Relaxed structures: P-3m1 Nd2O2Se(0001) on P63/mmc WSe2(0001)

3 cells of Nd2O2Se(0001) on 4 of WSe2(0001), with [01-10] along [11-20]; the film is strained by −4.5% and −4.5% in the plane and +4.4% along its normal. The learned potential PET-MAD placed the film on the substrate, for up to three pairs of terminations. DFT then relaxed up to 6 Å on each side of the interface, with the rest of the substrate held and the rest of the film rigid, and the same atoms of each slab alone.

The interface (18 Nd, 18 O, 41 Se and 16 W atoms), relaxed in r2SCAN+rVV10:
93
Lattice="6.5986 0 0 -3.2993 5.7146 0 0 0 60.48" pbc="T T F"
Se 1.656 0.946 6.97
Se 4.955 0.946 6.97
Se 0.006 3.803 6.97
Se 3.306 3.803 6.97
W 0.004 1.898 8.633
W 3.303 1.898 8.633
W -1.646 4.755 8.633
W 1.653 4.755 8.633
Se 1.653 0.945 10.294
Se 4.953 0.945 10.294
Se 0.004 3.803 10.294
Se 3.303 3.803 10.294
Se 0 1.905 13.61
Se 3.299 1.905 13.61
Se -1.65 4.762 13.61
Se 1.65 4.762 13.61
W 1.65 0.952 15.276
W 4.949 0.952 15.276
W 0 3.81 15.276
W 3.299 3.81 15.276
Se 0 1.905 16.942
Se 3.299 1.905 16.942
Se -1.65 4.762 16.942
Se 1.65 4.762 16.942
Se 1.65 0.952 20.152
Se 4.949 0.952 20.152
Se 0 3.81 20.152
Se 3.299 3.81 20.152
W 0 1.905 21.818
W 3.299 1.905 21.818
W -1.65 4.762 21.818
W 1.65 4.762 21.818
Se 1.65 0.952 23.484
Se 4.949 0.952 23.484
Se 0 3.81 23.484
Se 3.299 3.81 23.484
Se 0.005 1.893 26.749
Se 3.305 1.88 26.748
Se -1.655 4.743 26.749
Se 1.652 4.744 26.749
W 1.652 0.934 28.414
W 4.96 0.933 28.415
W -0.001 3.799 28.415
W 3.297 3.784 28.415
Se 0.01 1.901 30.08
Se 3.31 1.872 30.078
Se -1.664 4.743 30.08
Se 1.652 4.743 30.087
O -0.515 0.892 33.092
O 2.784 2.818 33.095
O -0.497 4.712 33.092
Nd 3.889 0.903 33.744
Nd 0.59 2.806 33.742
Nd -2.707 4.713 33.742
Se 1.69 0.902 35.825
Se -1.609 2.808 35.825
Se 1.691 4.712 35.825
Nd -0.509 0.902 37.91
Nd 2.79 2.808 37.91
Nd -0.509 4.713 37.91
O 3.89 0.903 38.574
O 0.591 2.808 38.574
O -2.708 4.712 38.574
O -0.51 0.904 40.356
O 2.789 2.809 40.356
O -0.51 4.714 40.356
Nd 3.89 0.904 41.03
Nd 0.59 2.809 41.03
Nd -2.709 4.713 41.03
Se 1.691 0.902 43.131
Se -1.609 2.807 43.131
Se 1.691 4.712 43.131
Nd -0.509 0.902 45.234
Nd 2.79 2.807 45.234
Nd -0.509 4.712 45.234
O 3.89 0.903 45.907
O 0.591 2.808 45.907
O -2.708 4.712 45.907
O -0.51 0.904 47.688
O 2.789 2.809 47.688
O -0.51 4.714 47.688
Nd 3.89 0.904 48.362
Nd 0.59 2.809 48.362
Nd -2.709 4.713 48.362
Se 1.692 0.905 50.528
Se -1.608 2.809 50.528
Se 1.692 4.714 50.528
Nd -0.512 0.9 52.687
Nd 2.788 2.805 52.687
Nd -0.512 4.71 52.687
O 3.889 0.9 53.363
O 0.589 2.805 53.363
O -2.71 4.71 53.363

The strained slab of P-3m1 Nd2O2Se(0001) alone (18 Nd, 18 O and 9 Se atoms), relaxed in r2SCAN+rVV10:
45
Lattice="6.5986 0 0 -3.2993 5.7146 0 0 0 33.6" pbc="T T F"
O -0.507 0.9 6.764
O 2.793 2.805 6.764
O -0.507 4.71 6.764
Nd 3.892 0.9 7.428
Nd 0.593 2.805 7.428
Nd -2.706 4.71 7.428
Se 1.693 0.9 9.513
Se -1.606 2.805 9.513
Se 1.693 4.71 9.513
Nd -0.506 0.899 11.599
Nd 2.793 2.804 11.599
Nd -0.507 4.709 11.599
O 3.893 0.899 12.265
O 0.593 2.804 12.265
O -2.706 4.709 12.265
O -0.508 0.901 14.047
O 2.792 2.806 14.047
O -0.508 4.71 14.047
Nd 3.892 0.9 14.721
Nd 0.593 2.805 14.721
Nd -2.707 4.71 14.721
Se 1.693 0.899 16.822
Se -1.606 2.804 16.822
Se 1.693 4.709 16.822
Nd -0.507 0.899 18.924
Nd 2.793 2.804 18.924
Nd -0.507 4.709 18.924
O 3.893 0.899 19.598
O 0.593 2.804 19.598
O -2.706 4.709 19.598
O -0.508 0.901 21.379
O 2.792 2.806 21.379
O -0.508 4.71 21.379
Nd 3.892 0.9 22.053
Nd 0.593 2.805 22.053
Nd -2.707 4.71 22.053
Se 1.694 0.901 24.219
Se -1.605 2.806 24.219
Se 1.694 4.711 24.219
Nd -0.509 0.896 26.378
Nd 2.79 2.801 26.378
Nd -0.509 4.706 26.378
O 3.891 0.896 27.053
O 0.592 2.801 27.053
O -2.708 4.706 27.053
